Relaxed structures: amorphous Hf58Si27Al15 oxide

A learned potential made each cell by melting and quenching, and DFT then relaxed it at 0 K.

A cell of the glass, with its volume free (Al6Hf20O67Si9), relaxed in r2SCAN+rVV10:
102
Lattice="10.9338 0 0 0 10.9338 0 0 0 10.9338" pbc="T T T"
O 4.075 2.097 0.077
O 7.288 2.972 0.236
O 0.318 9.606 0.546
O 9.456 7.792 0.635
O 9.405 0.906 0.881
Hf 0.189 2.138 0.999
O 1.7 3.509 0.989
Si 7.828 7.249 0.967
O 8.499 5.644 1.196
Hf 9.334 9.86 1.255
O 2.67 7.48 1.4
Hf 0.375 7.717 1.548
O 1.653 0.745 1.559
O 9.567 3.371 1.571
O 7.549 8.899 1.664
O 3.689 10.355 1.688
Hf 7.956 2.146 1.793
O 0.295 5.796 1.806
O 6.698 6.711 2.15
O 3.45 5.131 2.156
Hf 1.501 4.544 2.7
Si 3.336 6.622 2.726
Si 2.499 10.813 2.682
O 6.984 0.609 2.775
O 10.24 8.711 2.832
O 0.576 2.645 3.077
O 9.464 10.91 3.238
O 7.604 3.415 3.328
Hf 8.224 5.402 3.307
O 4.439 7.517 3.449
Hf 6.47 8.262 3.417
O 1.559 9.719 3.402
O 2.043 6.426 3.737
Si 8 0.178 3.944
O 2.96 0.94 3.897
O 8.193 7.312 4.124
Al 10.81 9.899 4.081
O 5.049 9.743 4.168
O 9.864 4.966 4.356
O 7.609 9.701 4.595
Hf 1.405 2.099 4.706
O 2.16 4.024 4.724
O 6.705 5.197 4.708
O 5.246 2.401 4.905
O 0.147 0.495 5.137
Hf 4.747 0.522 5.086
O 8.07 1.338 5.065
Hf 6.948 3.253 5.288
Hf 4.106 8.435 5.497
O 10.328 8.82 5.494
O 6.133 7.853 5.591
Hf 2.293 5.807 5.788
O 4.223 6.257 5.81
O 2.088 7.868 5.787
Hf 8.333 8.292 5.937
Al 10.145 4.361 5.958
O 0.22 2.868 6.114
Al 6.068 6.036 6.19
O 3.457 10.392 6.206
Hf 9.702 1.374 6.448
O 8.759 3.318 6.485
Al 0.727 8.589 6.615
O 5.886 0.359 6.723
O 0.415 5.472 6.75
O 7.994 6.388 6.686
O 6.026 4.268 6.919
O 8.779 10.519 7.076
O 4.033 8.499 7.646
O 1.32 9.921 7.593
O 2.726 6.252 7.923
O 5.664 6.538 8.019
O 7.912 8.476 8.03
Al 3.115 10.051 7.993
O 0.086 7.773 8.068
O 10.544 1.177 8.186
Si 5.796 0.678 8.297
Si 4.147 7.025 8.367
O 6.174 2.227 8.522
Si 5.931 3.827 8.509
Si 8.266 9.996 8.535
O 1.454 3.822 8.671
Hf 7.773 6.517 8.71
O 4.285 0.283 8.834
Hf 0.726 5.832 8.783
Al 0.471 2.4 8.97
O 6.941 10.75 9.091
O 4.504 4.186 9.16
O 7.245 4.575 9.194
O 9.654 5.669 9.322
Hf 0.463 9.329 9.429
O 2.445 9.829 9.723
O 9.387 9.89 9.709
O 4.002 7.347 9.975
O 1.634 1.654 10.096
O 10.326 3.045 10.179
Hf 2.922 3.501 10.233
O 1.173 7.511 10.285
O 2.269 5.454 10.427
O 7.17 7.261 10.431
Hf 8.783 4.224 10.711
Si 2.672 6.962 10.769
Hf 3.151 0.401 10.922

A cell of the glass, with its volume free (Al4Hf20O64Si9), relaxed in r2SCAN+rVV10:
97
Lattice="10.7449 0 0 0 10.7449 0 0 0 10.7449" pbc="T T T"
O 7.013 2.425 0.178
Si 4.823 5.637 0.158
O 6.455 6.1 0.266
O 8.443 10.743 0.273
O 4.094 7.053 0.403
Si 6.968 10.23 0.799
Hf 5.094 1.879 1.023
Hf 2.008 0.968 1.06
O 4.879 4.353 1.146
O 7.109 8.737 1.346
Hf 9.52 1.49 1.405
Hf 10.548 8.47 1.376
O 0.157 10.718 1.445
O 3.864 0.234 1.482
O 3.179 2.594 1.519
O 9.476 6.828 1.516
Hf 8.024 5.594 1.784
O 1.481 7.625 1.772
O 6.326 0.298 2.09
O 0.566 2.283 2.079
O 8.661 3.715 2.091
O 9.312 9.213 2.84
O 5.423 2.524 2.947
Hf 3.894 4.053 2.884
O 1.906 4.809 2.946
O 3.993 6.188 2.91
Al 2.232 6.596 2.974
Al 7.532 8.707 3.062
O 8.595 1.261 3.154
O 6.552 4.868 3.154
Hf 4.642 10.25 3.237
O 7.635 7.008 3.533
Hf 7.317 2.971 3.585
O 5.619 8.54 3.552
O 2.744 9.859 3.606
Hf 1.109 3.165 3.839
Hf 5.585 6.503 4.071
O 2.914 2.506 4.213
Hf 9.691 10.48 4.362
O 1.998 7.437 4.472
O 5.238 0.51 4.845
O 10.71 1.645 4.769
Si 2.069 8.999 4.837
O 7.881 9.381 4.78
O 4.352 4.492 4.876
O 10.038 6.778 4.956
O 0.579 9.643 5.05
O 8.685 3.385 5.17
O 0.45 4.366 5.304
O 6.42 2.885 5.425
Hf 4.422 2.355 5.74
O 6.697 5.947 5.716
Hf 8.292 7.281 5.671
Si 9.574 2.197 5.812
O 8.649 0.816 5.871
O 4.397 6.922 5.863
Si 10.451 5.6 6.005
O 3.18 9.21 6.052
Hf 6.735 10.643 6.195
Al 4.208 5.281 6.446
O 5.853 8.925 6.512
O 8.948 5.433 6.691
Si 4.358 8.324 6.733
Hf 7.213 4.269 6.814
O 2.973 2.317 7.114
O 8.93 8.511 7.104
O 5.501 1.176 7.229
O 10.155 2.579 7.238
O 5.044 3.909 7.244
O 0.467 6.17 7.314
O 2.823 5.195 7.433
O 7.522 10.663 8.154
Si 1.531 5.57 8.331
O 6.84 5.622 8.339
O 4.23 8.003 8.303
O 1.709 8.89 8.323
O 7.609 2.965 8.423
Hf 3.413 3.381 8.726
O 10.644 0.152 8.827
Hf 8.822 9.308 8.842
Hf 0.321 2.212 8.923
O 1.299 4.036 8.92
Hf 6.37 1.377 9.003
Si 0.89 9.715 9.374
O 4.298 5.012 9.54
O 1.79 6.512 9.588
O 7.912 7.751 9.581
O 4.644 2.173 9.749
Si 7.448 6.227 9.654
Hf 2.985 8.039 9.811
O 1.956 1.747 9.959
Al 8.182 3.408 10.049
O 10.439 8.768 10.077
O 9.709 2.55 10.323
O 8.499 5.111 10.337
O 5.904 10.692 10.398
O 2.014 9.843 10.592
